Relaxed surfaces of MgSnAl3N5 (I-4)

Miller indices refer to the conventional cell with roughly a = 10.1 Å, c = 9.1 Å. A slab's termination, or an adsorbate's site, needn't be the most stable one. Unless it was free, the lattice is the bulk crystal's, which may come from another functional.

A (310) slab (48 Al, 16 Mg, 80 N and 16 Sn atoms), relaxed in r2SCAN with the first 80 atoms held:
160
Lattice="9.0826 0 0 -4.5413 16.052 0 0 0 25.7922" pbc="T T F"
N 4.621 1.551 10.393
Mg 1.182 3.223 10.448
Al 5.649 3.208 10.419
N 4.419 8.038 10.37
N -0.08 8.108 10.421
Al -3.407 12.874 10.446
N 0.123 1.5 10.463
N 4.462 4.733 10.53
Sn 1.123 6.384 10.465
Sn 5.664 6.458 10.486
Al 1.107 9.634 10.531
Mg 5.724 9.619 10.502
N 4.664 11.341 10.488
Al 1.133 12.918 10.491
N -0.05 14.447 10.475
N 4.591 14.447 10.475
Al -3.407 16.02 10.505
Al 1.133 15.976 10.459
N -0.123 4.803 10.58
N 0.08 11.291 10.557
N 2.278 15.965 11.949
Sn 7.959 1.616 12.044
N 6.736 3.332 12.046
N -2.195 12.807 11.959
N 2.263 12.973 11.993
Al -1.134 14.417 12.048
Al 3.409 14.463 12.004
Sn 3.418 1.595 12.117
Al -1.134 4.845 12.113
Al -1.107 8.082 12.078
Mg 3.359 8.053 12.093
N -2.067 9.631 12.08
N 2.067 9.631 12.08
Al -1.107 11.181 12.083
Mg 3.359 11.209 12.068
N -2.347 15.93 12.115
N 2.278 3.298 12.211
Al 3.409 4.799 12.157
N 2.263 6.29 12.168
N 6.888 6.455 12.202
N 0.08 7.971 13.603
Al 1.107 9.629 13.63
N -0.123 14.459 13.581
N 4.462 14.529 13.631
Al 1.107 0.003 13.741
N 4.664 1.71 13.698
Al 5.675 3.243 13.656
Al 1.133 3.287 13.702
N -0.05 4.816 13.686
N 4.591 4.816 13.686
Al 1.133 6.345 13.669
Al 5.675 6.388 13.715
N 4.664 7.921 13.673
Mg 5.724 9.644 13.658
N -0.08 11.154 13.74
Sn -3.418 12.805 13.675
Sn 1.123 12.878 13.696
Mg 1.182 16.04 13.713
N 0.08 1.66 13.768
N 4.419 11.224 13.79
N 6.888 3.176 15.169
N 2.263 3.341 15.203
Al 3.409 4.832 15.215
N 2.278 6.333 15.16
N 2.067 0 15.291
N 7.015 0 15.291
Al 7.975 1.549 15.293
Mg 3.359 1.578 15.278
Al -1.134 4.786 15.258
N 6.736 6.299 15.325
Sn -1.123 8.016 15.328
Sn 3.418 8.036 15.254
N 2.195 9.753 15.257
Al 3.407 11.266 15.323
Mg -1.182 14.474 15.303
Al 3.434 14.503 15.288
N -2.263 9.719 15.422
Al -1.133 11.22 15.367
N -2.278 12.711 15.378
N 2.347 12.876 15.412
N 0.023 1.606 7.009
Mg 1.169 3.261 7.21
N 0.132 4.886 7.173
N 0.231 11.131 7.197
N 4.47 1.758 7.279
N 4.541 8.057 7.333
N 4.729 11.201 7.273
Mg 1.055 12.903 7.262
N -0.173 14.47 7.279
Sn 5.491 0.057 7.365
N 4.606 4.909 7.394
Al 0.964 6.383 7.436
N 0.15 7.986 7.391
N 4.512 14.291 7.408
Sn -3.544 16.037 7.364
Al 5.431 6.488 7.506
Al 0.973 9.536 7.501
Al 5.487 9.56 7.498
Al -3.59 12.802 7.535
Al 5.406 3.318 7.584
Mg -1.146 4.778 8.711
N 6.81 6.544 8.749
Al -1.114 8.003 8.746
N -2.202 9.549 8.689
Mg 7.96 1.659 8.776
N 2.463 3.209 8.832
Al 3.398 4.788 8.813
N 2.36 6.403 8.768
Al 3.399 7.993 8.817
Sn -1.058 11.234 8.759
N -2.27 12.949 8.843
Al 3.394 1.658 8.87
N 6.65 3.19 8.881
N 2.224 9.532 8.909
Sn 3.396 11.24 8.894
Al 3.4 14.437 8.939
Al -1.122 14.488 8.88
N 2.282 15.937 8.929
N 2.361 0.008 8.994
N 2.252 12.949 8.95
N -0.146 4.85 16.839
N 4.492 4.905 16.823
N 4.654 14.382 16.817
Al -3.447 16.046 16.833
N -0.04 1.516 16.93
Sn 1.101 3.294 16.918
Al 1.123 9.646 16.948
N 4.536 11.232 16.873
N 0.038 11.266 16.931
Al -3.424 12.753 16.879
Mg 5.774 0.003 16.958
N 4.513 1.571 17.027
Sn 5.72 3.219 16.967
Mg 1.118 6.447 17.004
Al 5.688 6.442 17.011
N 4.626 8.069 16.96
N 0.071 8.156 16.964
Al 5.705 9.667 16.984
Al 1.158 12.777 16.979
N 0.169 14.341 16.989
Al 3.2 1.669 18.249
Al 3.274 11.103 18.209
Al -1.365 11.226 18.215
Al 3.287 4.908 18.273
Al 3.27 8.006 18.279
N 2.387 9.581 18.325
Sn -1.303 14.487 18.339
N 2.193 0.141 18.4
Al 7.819 1.56 18.353
N -2.32 12.786 18.42
Sn 3.335 14.352 18.442
N 2.452 3.287 18.501
Mg -1.333 4.881 18.528
N 2.488 6.443 18.536
N 6.645 6.452 18.499
Mg -1.374 8.084 18.509
N -2.348 9.81 18.475
N 2.334 12.636 18.475
N 6.928 3.066 18.586
N 7.015 0.01 18.768

A (100) slab (36 Al, 12 Mg, 60 N and 12 Sn atoms), relaxed in r2SCAN:
120
Lattice="9.0826 0 0 0 10.1522 0 0 0 30.3726" pbc="T T F"
N 8.866 0.738 7.055
Sn 3.333 7.409 7.473
Sn 0.749 2.341 7.619
N 9.027 4.112 8.086
N 2.323 9.037 8.27
Mg 6.873 6.771 8.436
N 6.936 8.939 8.385
Al 7.859 0.387 8.621
Al 3.178 0.301 8.943
Al 0.79 5.489 8.925
N 4.772 7.195 8.944
N 2.238 1.878 9.032
N 6.969 1.93 9.265
N 9.069 7.093 9.275
Al 7.834 3.556 9.512
Mg 3.289 3.511 9.632
Al 1.034 8.618 9.579
Al 5.638 8.689 9.663
N 7.069 5.178 9.984
N 2.118 5.072 10.094
N 9.059 10.123 10.13
N 4.548 0.003 10.158
Al 5.714 1.504 10.544
Mg 3.423 6.609 10.504
Al 1.062 1.457 10.592
Al 8.004 6.567 10.743
N 4.661 2.975 10.992
N 0.079 3.051 11.023
N 6.851 8.108 11.108
N 2.272 8.264 11.061
Mg 5.731 4.643 11.471
Al 1.125 4.568 11.606
Al 7.943 9.628 11.6
Al 3.384 9.661 11.635
N 2.281 0.997 11.96
N 6.713 0.889 12.136
N 9.042 5.98 12.227
N 4.409 6.052 12.205
Sn 7.943 2.524 12.644
Sn 3.452 2.574 12.577
Sn 5.646 7.567 12.706
Sn 1.154 7.655 12.671
N 8.968 9.175 13.071
N 6.799 4.13 13.235
N 2.219 4.181 13.157
N 4.445 9.228 13.174
Mg 1.17 0.502 13.678
Al 5.656 0.494 13.713
Al 7.95 5.534 13.748
Al 3.415 5.603 13.694
N 0.111 2.142 14.192
N 4.622 2.063 14.234
N 6.807 6.934 14.272
N 2.357 7.096 14.311
Al 1.137 3.592 14.652
Al 5.675 3.64 14.665
Mg 7.908 8.645 14.716
Al 3.423 8.678 14.728
N 2.453 0 15.186
N 6.61 0 15.186
N 0.056 5.076 15.186
N 4.493 5.076 15.186
Al 3.423 1.474 15.644
Mg 7.908 1.507 15.657
Al 5.675 6.512 15.708
Al 1.137 6.56 15.72
N 2.357 3.056 16.061
N 6.807 3.218 16.101
N 4.622 8.089 16.139
N 0.111 8.01 16.181
Al 7.95 4.618 16.625
Al 3.415 4.549 16.678
Mg 1.17 9.65 16.694
Al 5.656 9.659 16.66
N 6.799 6.023 17.138
N 4.445 0.924 17.199
N 2.219 5.972 17.215
N 8.968 0.977 17.302
Sn 1.154 2.497 17.701
Sn 5.646 2.585 17.667
Sn 7.943 7.628 17.729
Sn 3.452 7.578 17.796
N 9.042 4.172 18.145
N 4.409 4.1 18.167
N 6.713 9.263 18.237
N 2.281 9.155 18.413
Al 3.384 0.491 18.737
Al 7.943 0.524 18.773
Al 1.125 5.584 18.767
Mg 5.731 5.509 18.902
N 2.272 1.888 19.311
N 6.851 2.045 19.265
N 0.079 7.101 19.35
N 4.661 7.178 19.381
Al 8.004 3.585 19.63
Al 5.714 8.649 19.829
Al 1.062 8.695 19.78
Mg 3.423 3.543 19.869
N 9.059 0.029 20.242
N 4.548 10.149 20.215
N 2.118 5.08 20.279
N 7.069 4.974 20.389
Al 5.638 1.463 20.71
Mg 3.289 6.641 20.741
Al 1.034 1.534 20.793
Al 7.834 6.596 20.861
N 9.069 3.059 21.098
N 6.969 8.222 21.108
N 2.238 8.274 21.341
N 4.772 2.957 21.428
Al 0.79 4.663 21.448
Al 3.178 9.851 21.43
Al 7.859 9.765 21.752
Mg 6.873 3.381 21.936
N 6.936 1.214 21.988
N 2.323 1.115 22.102
N 9.027 6.04 22.287
Sn 0.749 7.811 22.754
Sn 3.333 2.743 22.9
N 8.866 9.415 23.317

A (312) slab (48 Al, 16 Mg, 80 N and 16 Sn atoms), relaxed in r2SCAN with the first 60 atoms held:
160
Lattice="8.4945 0 0 1.2168 21.0189 0 0 0 24.7913" pbc="T T F"
Sn 8.468 0.025 10.497
Al 3.059 0.994 10.527
Mg 6.04 2.051 10.518
Al 0.64 3.145 10.54
Al 3.627 4.237 10.536
Sn 6.661 5.223 10.49
Al 1.227 6.271 10.488
Al 4.229 7.309 10.452
Mg 1.82 9.498 10.475
Sn 4.893 10.496 10.514
Mg 7.938 11.575 10.496
Al 2.419 12.604 10.451
Al 8.433 14.756 10.498
Sn 3.034 15.778 10.55
Al 6.134 16.772 10.524
Al 9.067 17.869 10.487
Al 3.68 18.955 10.542
Al 6.62 19.987 10.531
Mg 7.257 8.397 10.562
Al 5.477 13.703 10.577
N 9.138 17.886 12.322
N 0.632 3.182 12.45
N 1.1 6.226 12.423
N 4.331 7.326 12.388
N 2.547 12.562 12.407
N 8.375 14.707 12.376
N 6.138 16.694 12.403
N 3.75 19.04 12.362
N 8.431 0.127 12.546
N 2.917 1 12.458
N 3.601 4.343 12.463
N 1.916 9.586 12.494
N 7.738 11.546 12.539
N 5.434 13.629 12.508
N 6.677 20.093 12.477
N 6.178 2.095 12.59
N 6.703 5.204 12.592
N 7.172 8.28 12.596
N 4.885 10.491 12.622
N 3.053 15.623 12.56
Al 1.15 1.444 13.119
Al 7.345 3.46 13.146
Al 1.784 4.556 13.108
Sn 2.401 7.732 13.119
Al 5.487 8.701 13.148
Mg 8.468 9.758 13.139
Sn 9.089 12.929 13.111
Al 3.655 13.977 13.109
Al 6.657 15.016 13.074
Mg 4.248 17.205 13.097
Sn 7.32 18.202 13.136
Mg 1.872 19.282 13.117
Al 4.847 20.311 13.073
Al 6.688 0.39 13.198
Sn 4.245 2.466 13.171
Al 4.891 5.643 13.164
Al 7.831 6.674 13.153
Al 3.068 10.852 13.161
Al 6.055 11.944 13.158
Mg 1.19 16.103 13.184
Mg 4.691 15.397 6.8
N 6.719 15.304 7.139
N 4.007 17.271 7.163
N 1.509 1.229 7.254
N 3.514 13.862 7.342
N 6.615 0.28 7.36
N 1.858 4.603 7.436
N 4.799 5.768 7.436
N 7.768 6.508 7.436
N 8.468 9.977 7.392
N 5.909 11.84 7.377
N 7.453 18.159 7.352
N 2.521 7.693 7.463
N 3.086 10.742 7.52
N 1.725 19.288 7.544
N 5.546 8.786 7.58
N 1.273 16.133 7.555
Mg 8.075 1.533 7.722
Sn 2.666 2.765 7.824
Sn 0.56 8.075 7.814
Al 4.127 12.212 7.825
Al 8.442 19.626 7.826
Mg 5.202 3.947 7.88
Al 3.055 5.994 7.901
Al 6.039 7.019 7.886
Al 3.721 9.054 7.889
Al 6.69 10.225 7.865
Sn 6.817 13.507 7.901
Al 8.002 16.45 7.856
Al 2.334 17.604 7.865
Sn 5.577 18.131 7.885
Mg 4.889 0.833 7.98
Al 8.784 5.172 8.021
Al 1.384 10.896 8.034
Al 2.081 14.63 8.026
Al 2.761 20.635 7.976
N 7.976 1.899 9.809
N 6.719 10.167 9.792
N 1.302 11.351 9.794
N 3.151 20.64 9.848
N 5.332 3.817 9.915
N 8.6 4.833 9.883
N 5.949 6.985 9.864
N 3.698 8.976 9.874
N 4.234 12.398 9.916
N 7.228 13.452 9.937
N 1.714 14.294 9.885
N 7.907 16.477 9.889
N 2.403 17.664 9.913
N 8.363 19.566 9.899
N 4.735 0.575 9.977
N 3.011 5.918 9.983
N 0.633 7.908 9.955
N 5.474 18.523 9.992
N 2.472 2.775 10.083
N 4.971 15.415 10.072
N 6.513 0.308 15.004
N 1.089 1.37 14.985
N 1.818 4.608 14.989
N 6.049 11.921 15.041
N 3.369 13.932 15.038
N 6.759 15.064 15.025
N 4.957 20.203 15.013
N 7.388 3.318 15.118
N 4.97 5.684 15.078
N 7.877 6.807 15.136
N 5.302 8.721 15.112
N 1.685 19.209 15.21
N 4.238 2.32 15.3
Al 6.069 7.076 15.345
N 2.367 7.871 15.308
N 3.03 10.999 15.285
Al 4.791 0.594 15.425
N 8.578 9.882 15.405
N 1.1 15.956 15.391
Al 0.567 8.161 15.509
Al 1.554 14.203 15.533
Al 7.883 16.436 15.518
N 4.346 17.166 15.505
N 7.321 18.226 15.467
Mg 2.318 2.761 15.599
Mg 5.54 3.811 15.623
Mg 3.067 5.983 15.601
Al 3.59 9.248 15.614
Al 1.147 11.382 15.602
Al 5.487 18.564 15.551
Al 7.856 1.515 15.695
Al 4.358 12.459 15.747
Mg 2.368 17.469 15.729
Al 8.585 19.852 15.859
Al 6.993 13.334 15.972
Sn 4.825 15.234 15.952
Sn 8.546 4.815 16.138
N 8.873 12.941 16.23
Sn 6.599 10.236 16.253
Sn 2.724 20.718 16.286
N 8.024 0.179 17.041
N 5.368 13.559 16.985
N 3.613 9.192 17.694
N 3.438 9.144 18.789

A (101) slab (24 Al, 8 Mg, 40 N and 8 Sn atoms), relaxed in r2SCAN with the first 30 atoms held:
80
Lattice="8.4945 0 0 -2.4278 8.1402 0 0 0 27.6146" pbc="T T F"
N 1.105 5.507 11.347
Al -0.061 0.63 11.376
Al -0.58 6.149 11.611
N 3.053 2.845 11.682
Mg 1.19 3.572 11.985
N 4.967 0.286 12.142
Sn 3.034 0.943 12.35
N 4.344 5.745 12.635
Mg 2.402 6.413 12.634
N 6.138 2.97 12.757
Mg 4.248 3.772 13.071
N 7.916 0.431 13.228
Al 6.134 1.175 13.317
N -1.182 6.103 13.477
Al 5.495 6.717 13.686
N 0.643 3.2 13.929
Sn -1.174 4.067 14.025
N 2.39 0.744 14.347
Al 0.573 1.422 14.386
N 1.672 6.295 14.517
Al -0.012 6.995 14.741
N 3.75 3.536 15.034
N 5.492 1.09 15.145
Mg 1.872 4.328 15.073
Al 3.68 1.756 15.422
N 4.975 6.429 15.532
Sn 3.022 7.204 15.706
N 6.677 3.919 16.021
Al 4.847 4.55 16.078
N -0.111 1.191 16.176
N 3.156 6.235 6.697
Sn 1.283 6.595 7.353
N 7.677 1.875 7.691
N 5.854 4.524 7.697
Al 4.124 5.104 7.709
Mg 5.626 8.086 8.046
Al 6.191 2.78 8.133
N -0.878 7.183 8.079
N 0.596 4.825 8.472
Al -1.224 5.396 8.576
Sn 0.656 2.738 8.799
N 2.507 1.917 8.863
Al 2.45 0.13 9.336
N 1.761 7.49 9.28
N 3.492 4.802 9.469
N 5.428 2.282 9.775
Al 1.792 5.61 9.752
Al 3.625 2.927 9.93
N 4.844 7.848 10.11
Al 5.478 0.402 10.23
N 6.77 5.089 10.481
Sn 4.849 5.86 10.672
N -0.114 2.433 10.8
Al 6.688 3.188 10.959
N -0.744 7.998 11.137
Al 6.633 2.014 16.4
N -0.663 6.808 16.577
Al 6.043 7.431 16.787
N 1.09 4.262 17.023
Al -0.658 4.961 17.12
N 3.147 1.473 17.269
Sn 1.219 2.264 17.455
N 2.299 6.987 17.597
N 4.105 4.428 17.754
Al 0.587 7.748 17.784
N 6.05 1.875 18.15
Al 2.373 5.183 18.074
Al 4.35 2.573 18.375
N 5.394 7.273 18.656
Mg 3.547 8.09 18.709
N -1.202 4.771 19.019
Sn 5.241 5.227 19.293
Mg 7.382 2.796 19.363
N 0.128 7.522 19.529
N 0.844 2.163 19.555
Mg 0.792 0.141 19.713
Al 0.208 5.779 19.757
N 1.825 5.016 19.854
N 4.069 3.056 20.158
Al 2.252 3.31 20.165
